Relaxed surfaces of Nb2Fe2SiGe (Pmc21)

Miller indices refer to the conventional cell with roughly a = 3.7 Å, b = 7.3 Å, c = 6.3 Å. A slab's termination, or an adsorbate's site, needn't be the most stable one. Unless it was free, the lattice is the bulk crystal's, which may come from another functional.

A (121) slab (20 Fe, 10 Ge, 20 Nb and 10 Si atoms), relaxed in r2SCAN with the first 18 atoms held:
60
Lattice="7.3053 0 0 3.4491 9.7966 0 0 0 25.6549" pbc="T T F"
Si 1.321 0.211 10.923
Si 7.561 7.673 11.017
Fe 6.141 5.769 11.063
Ge 2.328 4.083 12.192
Fe 3.783 6.028 12.205
Ge 5.119 1.734 12.273
Nb 7.086 3.522 12.526
Nb 5.568 8.243 12.675
Fe 7.207 0.542 12.798
Fe 8.298 9.168 12.77
Nb 2.571 1.517 12.89
Nb 8.358 6.304 13.093
Si 3.046 8.043 13.324
Si 5.836 5.708 13.417
Fe 4.416 3.804 13.463
Ge 7.909 2.118 14.592
Fe 2.059 4.064 14.606
Ge 6.843 9.566 14.674
Ge 5.614 7.966 7.161
Ge 8.573 5.629 7.275
Fe 7.081 9.794 7.655
Nb 3.17 7.355 7.885
Fe 8.23 3.318 8.047
Nb 5.552 2.382 8.098
Fe 3.282 4.463 8.141
Si 2.977 2.164 8.226
Nb 6.072 5.506 8.218
Nb 1.063 0.373 8.381
Si 9.301 9.606 8.405
Fe 7.799 7.664 8.629
Fe 5.527 8.025 9.729
Ge 6.849 3.707 9.948
Ge 4.074 6.052 9.861
Nb 8.813 5.499 10.098
Nb 3.844 0.408 10.214
Fe 6.556 1.309 10.322
Fe 1.686 2.514 10.322
Nb 4.28 3.44 10.43
Nb 10.071 8.29 10.65
Nb 5.384 1.523 14.992
Nb 3.877 6.342 15.13
Fe 6.494 7.196 15.267
Fe 8.967 8.434 15.251
Nb 4.297 9.343 15.391
Nb 6.646 4.343 15.475
Si 8.635 6.096 15.629
Si 4.111 3.766 15.731
Fe 2.694 1.831 15.883
Fe 7.722 2.183 17.044
Nb 7.108 9.434 17.237
Ge 6.186 0.187 17.32
Nb 2.14 4.338 17.349
Fe 4.892 5.249 17.458
Fe 7.325 6.45 17.505
Nb 2.59 7.345 17.488
Ge 5.209 7.592 17.527
Nb 4.98 2.509 17.698
Fe 1.18 0.066 17.949
Si 6.937 4.203 18.166
Si 2.581 1.869 18.328

A (130) slab (24 Fe, 12 Ge, 24 Nb and 12 Si atoms), relaxed in r2SCAN:
72
Lattice="6.3851 0 0 0 13.0714 0 0 0 26.1494" pbc="T T F"
Ge 1.562 12.843 7.413
Si 1.614 6.229 7.487
Nb 0.292 3.978 7.697
Nb 2.985 10.63 7.725
Ge 4.905 8.904 7.901
Fe 2.3 2.009 8.009
Si 4.675 2.374 8.034
Fe 0.914 8.451 7.966
Fe 5.653 6.538 8.117
Fe 3.969 0.069 8.18
Nb 3.436 4.628 8.519
Nb 6.1 11.233 8.522
Nb 2.992 7.601 9.344
Nb 0.179 1.075 9.413
Si 1.54 3.4 9.789
Fe 0.884 5.711 9.79
Ge 1.651 9.954 9.768
Fe 2.334 12.317 9.822
Fe 5.557 3.673 10.081
Fe 4.075 10.224 10.124
Ge 4.868 6.008 10.318
Si 4.697 12.528 10.319
Nb 6.086 8.377 10.45
Nb 3.449 1.798 10.459
Nb 2.961 4.723 11.542
Nb 0.199 11.274 11.567
Si 1.514 0.499 11.702
Ge 1.667 7.06 11.696
Fe 0.876 2.756 11.915
Fe 2.352 9.353 11.97
Fe 5.543 0.797 12.151
Fe 4.06 7.387 12.211
Ge 4.879 3.127 12.347
Si 4.696 9.666 12.348
Nb 3.399 11.976 12.545
Nb 6.143 5.475 12.585
Nb 2.95 1.811 13.564
Nb 0.206 8.38 13.603
Ge 1.686 4.159 13.801
Si 1.504 10.691 13.8
Fe 0.867 12.97 13.937
Fe 2.35 6.489 13.998
Fe 4.069 4.529 14.234
Fe 5.544 11.004 14.179
Si 4.707 6.786 14.446
Ge 4.86 0.226 14.453
Nb 6.154 2.562 14.607
Nb 3.391 9.083 14.582
Nb 0.256 5.487 15.69
Nb 2.893 11.98 15.699
Ge 1.675 1.278 15.831
Si 1.505 7.829 15.83
Fe 0.882 10.133 16.025
Fe 2.364 3.613 16.067
Fe 5.526 8.04 16.327
Fe 4.076 1.575 16.358
Si 4.733 3.886 16.36
Ge 4.843 10.403 16.381
Nb 3.372 6.211 16.735
Nb 6.185 12.756 16.805
Nb 0.243 2.657 17.629
Nb 2.907 9.124 17.626
Fe 2.46 0.748 18.032
Fe 0.776 7.216 17.968
Si 1.482 4.912 18.114
Fe 5.492 5.276 18.14
Ge 1.712 11.453 18.248
Fe 4.107 11.906 18.183
Nb 6.178 9.727 18.424
Nb 3.484 3.307 18.452
Si 4.806 1.057 18.661
Ge 4.754 7.514 18.736
